Relaxed structures: amorphous Ti51Mg49 oxide

A learned potential made each cell by melting and quenching, and DFT then relaxed it at 0 K.

A cell of the glass, with its volume free (Mg19O59Ti20), relaxed in r2SCAN+rVV10:
98
Lattice="10.3863 0 0 0 10.3863 0 0 0 10.3863" pbc="T T T"
Ti 8.637 5.058 0.529
Ti 1.189 5.991 0.517
O 0.714 9.184 0.598
O 3.692 9.623 0.644
Mg 8.361 1.659 0.686
O 4.147 2.251 0.65
O 1.207 1.637 0.835
Ti 5.745 2.899 1.001
O 2.509 4.618 1.057
Ti 2.289 8.547 1.291
O 8.631 9.87 1.327
O 10.357 4.839 1.648
Mg 3.03 1.044 1.726
O 7.415 4.509 1.696
O 6.849 1.823 2.086
O 1.566 7.012 2.121
O 8.756 6.874 2.166
Mg 0.122 0.045 2.259
Ti 0.593 3.078 2.275
O 6.32 8.842 2.261
O 9.551 1.863 2.432
Ti 3.596 5.393 2.381
O 4.204 7.132 2.384
O 4.91 4.06 2.52
Ti 8.19 8.482 2.732
O 1.994 9.716 2.785
Mg 5.903 0.302 3.007
O 1.899 2.278 3.271
O 4.209 1.119 3.354
Mg 6.579 4.544 3.506
Ti 9.578 5.575 3.495
Ti 5.515 7.808 3.569
O 9.737 9.129 3.62
Mg 3.789 2.968 3.842
Ti 8.149 1.802 3.932
O 0.137 3.938 3.907
O 2.85 4.891 3.864
Mg 1.053 8.175 3.924
O 7.525 0.141 4.132
O 7.344 7.862 4.307
O 8.141 5.27 4.446
Mg 3.085 10.318 4.414
O 6.824 2.877 4.538
O 4.706 9.033 4.55
O 0.223 6.559 4.568
O 5.43 6.036 4.665
Mg 0.862 2.318 5.066
O 9.405 1.754 5.228
Mg 1.56 5.34 5.196
O 2.203 8.785 5.439
Mg 8.578 9.23 5.386
O 4.284 3.532 5.736
Mg 7.203 6.405 5.764
O 2.153 0.934 5.951
Ti 4.552 5.258 6.231
Mg 4.026 8.144 6.165
Mg 6.153 2.957 6.329
O 1.662 3.709 6.276
O 2.968 6.38 6.299
O 10.111 9.896 6.526
O 8.368 7.641 6.766
Ti 1.404 9.667 6.869
Mg 3.152 2.283 6.998
O 6.288 4.893 7.013
O 5.76 7.496 7.016
Mg 9.06 1.116 7.077
O 7.431 10.171 7.085
O 7.555 2.303 7.501
O 9.786 4.972 7.495
O 4.955 1.729 7.552
O 0.934 7.692 7.776
Ti 7.091 8.523 7.795
Ti 0.837 3.967 7.852
O 10.261 2.403 8.029
O 3.465 8.482 8.037
O 4.075 5.292 8.158
Ti 2.426 6.839 8.204
Mg 9.495 6.809 8.202
Ti 6.372 1.092 8.37
Mg 8.442 3.769 8.373
O 1.654 0.053 8.602
O 2.242 2.721 8.761
Ti 5.821 5.604 8.93
O 1.645 5.265 9.04
O 5.824 9.706 8.996
O 8.328 8.276 9.221
O 7.686 5.453 9.253
Ti 0.937 1.453 9.376
O 9.439 0.608 9.519
Ti 4.46 8.683 9.606
Mg 3.43 3.85 9.834
O 5.443 7.184 9.808
O 6.691 1.91 9.958
O 5.362 4.365 10.149
O 10.011 6.462 10.162
O 2.575 7.309 10.166
Ti 9.422 9.322 10.194
O 9.104 3.433 10.257

A cell of the glass, with its volume free (Mg19O59Ti20), relaxed in r2SCAN+rVV10:
98
Lattice="10.2217 0 0 0 10.2217 0 0 0 10.2217" pbc="T T T"
O 5.814 3.371 0.027
O 2.769 3.706 0.124
O 4.63 8.328 0.118
Ti 0.01 0.132 0.228
O 5.988 0.613 0.151
Mg 8.516 7.51 0.168
Mg 0.859 3.154 0.268
O 4.198 5.584 0.339
Ti 2.907 1.13 0.763
O 8.382 3.718 0.823
O 6.747 6.392 0.772
Mg 7.704 1.827 0.904
Mg 2.595 8.451 0.985
O 1.297 1.579 1.447
Ti 4.269 3.969 1.373
Mg 1.439 5.988 1.738
O 9.643 6.501 1.725
O 7.951 8.678 1.65
O 0.614 9.265 1.711
O 9.197 0.86 1.755
O 4.047 2.2 1.82
O 3.45 10.041 1.789
O 0.593 4.185 1.914
Mg 5.247 0.576 2.11
Ti 9.108 4.751 2.06
Ti 6.71 7.513 2.358
O 3.029 4.821 2.615
O 6.789 1.614 2.658
O 2.31 7.46 2.743
O 5.454 4.318 2.83
Mg 9.551 8.157 2.836
O 5.888 9.122 2.976
Ti 0.377 0.623 3.055
Mg 7.629 10.187 3.18
Mg 1.609 3.61 3.452
O 5.139 6.84 3.633
Mg 6.76 3.193 3.73
O 8.398 4.358 3.687
O 7.828 7.215 3.742
O 0.43 2.148 4.004
Ti 4.337 5.252 3.989
O 9.298 9.858 4.103
O 1.623 9.905 4.271
Ti 2.184 8.011 4.385
O 0.542 4.932 4.649
O 0.344 7.699 4.727
Mg 9.106 6.152 4.805
Ti 5.552 8.429 4.828
Mg 3.182 0.545 5.046
O 2.856 3.723 4.952
O 3.828 8.929 5.019
O 4.788 1.718 5.146
Mg 9.43 3.269 5.092
O 6.672 9.967 5.243
O 2.953 6.356 5.328
O 7.481 2.625 5.556
O 5.181 4.613 5.575
Ti 9.997 9.334 5.859
Ti 1.686 5.108 6.038
Ti 6.331 1.291 6.095
O 5.923 7.407 6.224
Ti 3.814 3.062 6.361
O 8.393 5.45 6.436
O 2.742 1.537 6.713
O 9.341 0.746 6.81
O 0.19 3.47 6.839
Mg 6.866 4.201 6.81
Mg 4.553 6.111 6.787
O 8.818 8.403 6.752
O 1.312 9.263 7.104
O 0.857 6.216 7.262
O 5.453 2.839 7.406
O 2.994 4.394 7.44
Mg 7.481 6.994 7.399
O 6.436 0.628 7.903
Ti 9.608 5.01 7.945
O 4.02 9.491 7.896
Ti 2.497 0.203 8.046
Ti 9.627 2.097 7.997
Mg 8.233 9.774 8.224
O 8.313 3.542 8.307
O 6.145 5.6 8.274
O 3.716 6.666 8.419
Mg 0.924 7.827 8.568
O 6.798 8.31 8.845
O 0.858 1.636 9.043
O 8.7 6.192 8.979
Ti 5.475 2.036 9.102
Ti 5.434 9.472 9.149
O 3.765 1.458 9.238
O 0.724 4.595 9.217
Ti 2.558 5.294 9.269
O 9.663 8.881 9.445
O 8.704 1.111 9.471
Ti 5.216 6.671 9.574
Mg 7.309 4.722 9.741
O 1.987 9.805 9.801
O 1.807 6.805 10.165

A cell of the glass, with its volume free (Mg20O60Ti20), relaxed in r2SCAN+rVV10:
100
Lattice="10.3207 0 0 0 10.3207 0 0 0 10.3207" pbc="T T T"
Ti 1.332 3.075 0.016
Mg 8.667 1.955 0.14
Ti 9.639 5.32 0.078
O 3.11 9.184 0.275
O 5.142 3.871 0.398
Mg 1.836 7.563 0.354
O 0.029 8.826 0.533
Ti 3.974 5.418 0.764
O 8.186 6.137 0.922
O 6.783 1.76 0.957
O 9.771 3.696 0.973
Ti 6.734 10.095 1.08
Mg 0.478 0.296 1.178
Ti 3.541 0.382 1.291
O 2.473 4.191 1.334
O 5.365 6.451 1.343
O 2.057 1.499 1.357
O 0.403 6.268 1.501
O 9.339 1.335 1.931
O 2.906 6.68 1.973
Mg 5.837 3.031 2.135
Mg 9.391 7.815 2.089
Mg 4.303 8.078 2.295
O 7.761 9.167 2.26
O 5.247 9.918 2.255
O 4.291 1.925 2.613
Ti 1.622 5.53 2.731
Mg 7.414 5.637 2.683
O 2.897 9.554 2.73
Mg 2.601 2.774 2.986
Ti 9.632 2.874 2.96
O 0.155 9.263 3.231
Mg 8.73 0.231 3.385
O 0.877 3.674 3.403
O 6.018 4.444 3.404
O 6.888 1.563 3.532
O 8.51 4.141 3.504
Ti 5.277 0.905 3.817
O 8.516 6.949 3.796
O 3.057 4.828 3.899
O 5.247 7.517 3.949
Ti 1.738 9.871 4.094
Mg 4.785 5.603 4.204
O 1.956 1.297 4.268
Mg 7.114 8.29 4.298
O 0.988 6.268 4.358
O 9.551 1.737 4.505
Mg 6.993 3.316 4.787
Mg 9.168 5.388 5.005
Mg 9.869 8.083 4.997
O 8.416 9.568 5.038
O 2.934 8.779 5.219
O 5.486 9.918 5.197
O 5.088 2.14 5.312
Mg 0.84 2.577 5.425
Ti 2.158 5.249 5.589
Ti 4.836 8.053 5.737
O 0.642 9.63 5.851
O 2.538 3.424 6.028
O 4.096 6.176 5.966
O 7.702 4.561 6.147
Ti 9.256 0.466 6.187
O 0.311 4.501 6.165
O 6.494 7.656 6.234
O 7.6 1.609 6.423
Ti 5.906 1.03 6.556
O 9.484 6.84 6.579
Ti 2.311 9.267 6.916
O 10.215 1.854 7.037
O 2.868 0.609 7.181
O 1.927 6.261 7.164
Mg 7.508 6.23 7.328
Ti 3.454 2.773 7.486
Mg 8.487 3.282 7.465
Ti 0.169 5.714 7.623
O 3.841 8.251 7.596
O 8.967 9.746 7.716
O 5.872 9.97 7.824
O 5.184 2.132 7.914
O 3.923 4.389 8.028
Ti 4.074 6.207 7.978
Mg 1.127 1.036 8.323
O 1.157 9.312 8.439
O 5.774 6.263 8.511
O 8.9 5.066 8.607
Ti 7.359 9.341 8.656
O 8.11 7.687 8.912
O 2.455 2.414 8.975
O 7.485 2.758 9.077
Ti 9.935 8.544 9.116
Mg 4.429 9.472 9.143
O 0.885 4.467 9.315
O 0.327 6.879 9.27
Ti 5.832 2.455 9.723
O 3.268 6.376 9.722
O 0.204 1.591 9.908
O 8.091 0.005 9.996
O 4.735 0.876 10.204
Mg 6.663 6.865 10.193
O 6.089 8.805 10.171

A cell of the glass, with its volume free (Mg19O59Ti20), relaxed in r2SCAN+rVV10:
98
Lattice="10.3718 0 0 0 10.3718 0 0 0 10.3718" pbc="T T T"
O 9.384 0.345 0.013
O 3.966 8.024 0.122
Mg 3.088 1.062 0.379
O 8.418 8.408 0.377
Ti 2.707 3.795 0.52
O 8.479 5.629 0.816
Ti 7.682 10.288 0.875
O 1.301 1.95 1.133
Ti 7.713 3.548 1.149
Ti 0.012 5.316 1.098
Ti 7.163 7.238 1.235
O 6.245 8.978 1.162
O 0.613 9.011 1.419
O 3.893 2.629 1.49
O 7.474 1.796 1.6
O 9.693 3.552 1.689
O 3.427 10.13 1.806
O 1.755 4.374 1.989
O 5.529 6.717 2.239
Mg 4.599 8.467 2.181
O 0.377 6.352 2.49
Ti 2.049 9.239 2.485
O 6.893 4.263 2.668
O 8.147 10 2.765
Ti 0.651 2.748 2.988
O 7.716 7.396 3.119
O 2.846 7.746 3.11
Ti 3.865 2.836 3.306
O 4.067 4.732 3.314
Mg 2.25 5.813 3.306
Ti 5.768 5.416 3.465
Mg 7.33 1.663 3.675
Mg 9.447 6.939 3.705
O 9.694 1.84 3.803
O 2.272 2.031 3.802
O 5.453 9.178 3.927
O 1.295 9.848 4.001
O 5.296 2.134 4.062
Ti 7.194 9.002 4.08
O 0.776 4.089 4.322
Mg 9.752 10.236 4.306
O 7.861 0.133 5.129
O 9.818 8.303 5.119
O 9.287 5.825 5.237
Mg 1.529 8.201 5.193
O 7.545 2.827 5.348
O 6.279 5.251 5.284
O 1.883 6.245 5.3
Mg 1.996 0.698 5.42
O 3.811 4.068 5.738
Mg 4.483 8.999 5.651
Mg 5.601 3.178 5.781
Ti 0.448 4.962 5.829
O 4.454 6.999 5.779
O 7.118 8.024 5.891
Mg 8.002 4.629 5.961
O 0.118 0.757 6.091
Ti 9.053 1.968 6.069
O 2.674 9.302 6.286
Ti 3.354 5.546 6.456
O 9.733 3.6 6.646
Ti 8.944 7.494 6.638
O 5.362 0 6.777
O 2.984 1.687 6.771
Ti 5.968 6.726 6.851
Mg 7.281 9.979 6.975
O 1.793 4.65 7.352
O 0.034 6.517 7.424
O 7.705 5.981 7.482
O 8.336 1.241 7.573
Ti 4.371 1.147 7.737
O 5.618 2.568 7.746
O 8.835 8.879 7.737
O 4.877 5.41 7.822
Mg 1.884 2.805 7.935
Mg 10.062 0.147 7.963
O 5.404 7.962 8.158
Mg 2.672 8.957 8.232
O 2.738 6.921 8.327
Ti 1.217 5.993 8.702
O 0.6 1.719 8.8
Mg 7.238 2.136 8.941
O 0.889 9.261 8.905
O 3.774 0.031 9.13
Mg 4.862 3.837 9.073
Mg 7.691 5.294 9.347
O 3.245 2.682 9.371
Ti 4.509 6.704 9.508
O 6.685 0.41 9.737
Mg 5.347 9.344 9.735
O 8.789 3.186 9.757
O 1.054 4.447 9.919
O 6.514 3.773 10.1
O 6.299 6.527 10.104
O 0.307 6.814 10.149
Ti 10.18 2.063 10.321
O 3.793 5.124 10.31
Ti 10.214 8.701 10.254

A cell of the glass, with its volume free (Mg19O59Ti20), relaxed in r2SCAN+rVV10:
98
Lattice="10.2906 0 0 0 10.2906 0 0 0 10.2906" pbc="T T T"
O 7.229 8.63 0.006
Mg 9.051 8.124 0.332
Mg 6.22 0.017 0.388
O 3.415 4.489 0.403
O 2.063 1.805 0.54
Ti 1.266 0.208 0.645
O 5.95 4.597 0.6
Mg 3.554 8.492 0.625
O 8.316 3.831 0.672
Ti 9.255 2.2 0.837
Ti 4.535 5.639 1.098
O 7.609 1.301 1.228
Mg 1.883 3.701 1.445
Mg 9.701 5.061 1.467
Mg 6.593 3.08 1.715
O 4.981 9.499 1.723
O 10.191 0.731 1.798
O 3.299 7.062 1.911
O 2.298 9.719 1.894
Mg 3.794 1.018 2.02
O 10.247 3.217 2.047
O 9.105 8.481 2.218
Mg 8.524 0.066 2.546
O 1.348 5.402 2.598
O 4.997 2.455 2.778
O 2.427 2.737 3.102
O 4.292 5.101 3.079
O 6.399 7.135 3.142
O 9.077 5.953 3.218
O 7.248 3.848 3.408
Ti 5.38 8.913 3.447
Mg 0.499 1.916 3.504
Ti 2.859 6.441 3.52
Ti 8.18 7.635 3.462
O 7.109 9.495 3.506
O 4.069 0.129 3.924
Ti 3.916 3.339 3.883
Mg 2.272 9.32 3.878
O 8.835 1.181 4.132
Ti 0.245 5.138 4.066
Mg 6.198 5.41 4.11
O 3.957 7.823 4.351
O 1.466 7.477 4.478
Ti 8.043 2.768 4.56
O 9.99 3.487 4.604
O 1.333 0.569 4.72
O 2.164 5.162 5.087
O 8.733 8.311 5.169
O 6.499 1.724 5.261
Mg 7.673 10.085 5.398
Ti 4.816 0.821 5.546
O 3.509 2.335 5.509
O 5.034 4.59 5.494
O 5.717 9.462 5.564
O 9.973 5.816 5.782
O 7.206 6.139 5.813
Ti 1.377 6.587 6.225
Ti 1.839 1.072 6.34
O 8.004 3.437 6.289
Mg 4.18 8.447 6.277
Mg 9.901 3.913 6.6
Ti 8.522 7.167 6.585
O 3.422 0.002 6.696
Mg 3.001 3.81 6.823
O 1.047 2.638 6.965
Ti 5.703 5.46 6.984
O 2.502 7.804 7.141
O 8.109 0.724 7.195
Ti 7.011 2.112 7.193
O 4.98 7.07 7.316
O 5.337 1.396 7.443
O 0.851 10.15 7.396
O 1.76 5.287 7.645
O 0.037 7.374 7.641
O 7.679 8.295 7.683
O 4.415 4.629 8.044
O 9.299 4.709 8.264
Mg 9.489 0.211 8.379
O 3.113 2.252 8.36
Ti 1.385 8.636 8.46
O 6.868 6.007 8.586
Mg 3.416 6.301 8.594
Ti 4.056 0.72 8.72
O 6.858 3.23 8.704
O 5.229 9.442 8.893
Mg 1.325 2.709 9.044
Ti 6.25 7.924 8.953
Ti 0.46 5.785 9.134
Ti 7.83 4.676 9.364
O 9.928 1.747 9.515
Mg 4.755 3.396 9.537
O 2.655 9.731 9.487
O 1.779 7.127 9.608
O 0.042 9.324 9.771
O 4.703 7.017 10.034
O 0.877 4.36 10.117
O 4.857 1.455 10.255
O 9.289 6.267 10.269

A cell of the glass, with its volume free (Mg19O59Ti20), relaxed in r2SCAN+rVV10:
98
Lattice="10.2485 0 0 0 10.2485 0 0 0 10.2485" pbc="T T T"
O 7.638 0.52 0.001
O 1.31 4.901 0.067
O 6.475 8.06 0.109
O 3.721 8.341 0.165
O 5.011 0.632 0.259
O 3.815 5.647 0.765
O 8.657 6.057 0.887
Mg 3.533 1.853 1.022
O 6.799 3.21 1.142
Ti 6.578 1.38 1.204
O 9.501 3.39 1.192
O 1.636 2.383 1.34
Mg 9.172 10.07 1.265
Ti 5.172 4.419 1.524
O 1.073 7.227 1.525
Ti 7.318 7.239 1.482
Ti 1.915 8.825 1.457
Ti 4.625 9.253 1.592
O 3.145 0.119 2.012
Ti 8.299 4.55 2.055
Mg 2.597 6.088 2.237
O 6.66 5.641 2.301
O 0.582 9.712 2.377
O 8.13 1.005 2.457
O 4.509 2.908 2.456
O 8.393 8.413 2.453
O 5.709 0.372 2.64
O 5.797 8.097 2.594
Mg 0.541 3.366 2.732
O 3.195 8.018 2.687
O 4.342 5.271 3.155
Mg 1.742 0.864 3.288
O 9.495 4.885 3.341
O 1.88 4.588 3.373
Mg 7.023 9.418 3.55
O 7.454 3.369 3.625
Mg 10.053 8.207 3.56
Mg 5.395 6.705 3.89
O 0.003 1.806 4.032
Mg 4.822 1.379 4.132
Ti 8.414 1.864 4.055
Ti 3.456 3.84 4.065
O 2.933 2.101 4.313
Mg 2.632 8.155 4.557
Mg 0.617 5.292 4.801
O 0.971 7.183 4.836
O 1.908 9.942 4.92
O 7.377 0.606 4.982
O 6.573 5.713 5.098
O 5.297 3.069 5.155
O 9.39 9.145 5.255
Ti 6.804 3.9 5.366
O 4.16 7.329 5.439
O 6.754 8.27 5.378
O 4.478 10.052 5.372
Mg 0.227 0.502 5.719
O 3.102 4.496 5.763
O 8.401 2.903 5.919
Ti 7.946 9.607 6.336
O 0.744 4 6.376
O 9.154 5.873 6.354
Ti 5.149 8.688 6.382
Ti 2.802 0.221 6.493
Mg 0.016 7.619 6.624
O 1.469 1.561 6.722
Ti 7.296 6.547 6.662
Mg 4.097 5.889 6.784
Ti 2.55 3.053 6.996
Ti 9.338 4.104 7.013
O 3.822 1.628 7.263
O 7.064 4.68 7.303
O 8.311 8 7.445
O 1.275 9.343 7.364
O 9.044 0.382 7.513
O 5.727 7.024 7.565
O 3.714 9.128 7.646
O 6.355 9.771 7.562
O 4.234 4.265 7.907
Mg 5.202 0.868 8.494
O 0.842 7.235 8.513
O 6.519 2.314 8.588
O 3.29 6.455 8.576
O 9.435 3.516 8.718
Ti 5.852 3.97 8.746
Ti 2.406 8.164 8.722
O 2.043 3.202 8.763
Mg 8.383 1.816 8.873
Ti 0.137 9.922 8.869
Mg 7.523 9.036 9.08
Ti 3.046 4.747 9.551
Mg 5.021 6.948 9.599
O 10.195 1.233 9.772
O 9.359 8.851 9.885
O 1.679 9.482 9.906
O 6.08 5.28 9.953
Ti 0.603 3.065 10.186
O 4.317 3.399 10.201
Mg 0.077 6.54 10.221
